Relaxed crystal structures

TiTa5C6 (C2/m), relaxed in r2SCAN:
{"group": "C2/m", "cell": {"a": 5.44, "b": 9.424, "c": 5.439, "beta": 109.46}, "sites": [["Ti", "2a", 0, 0, 0], ["Ta", "2d", 0, 0.5, 0.5], ["Ta", "4g", 0, 0.3334, 0], ["Ta", "4h", 0, 0.1647, 0.5], ["C", "4i", 0.2482, 0, 0.7523], ["C", "8j", 0.2485, 0.1656, 0.2491]]}
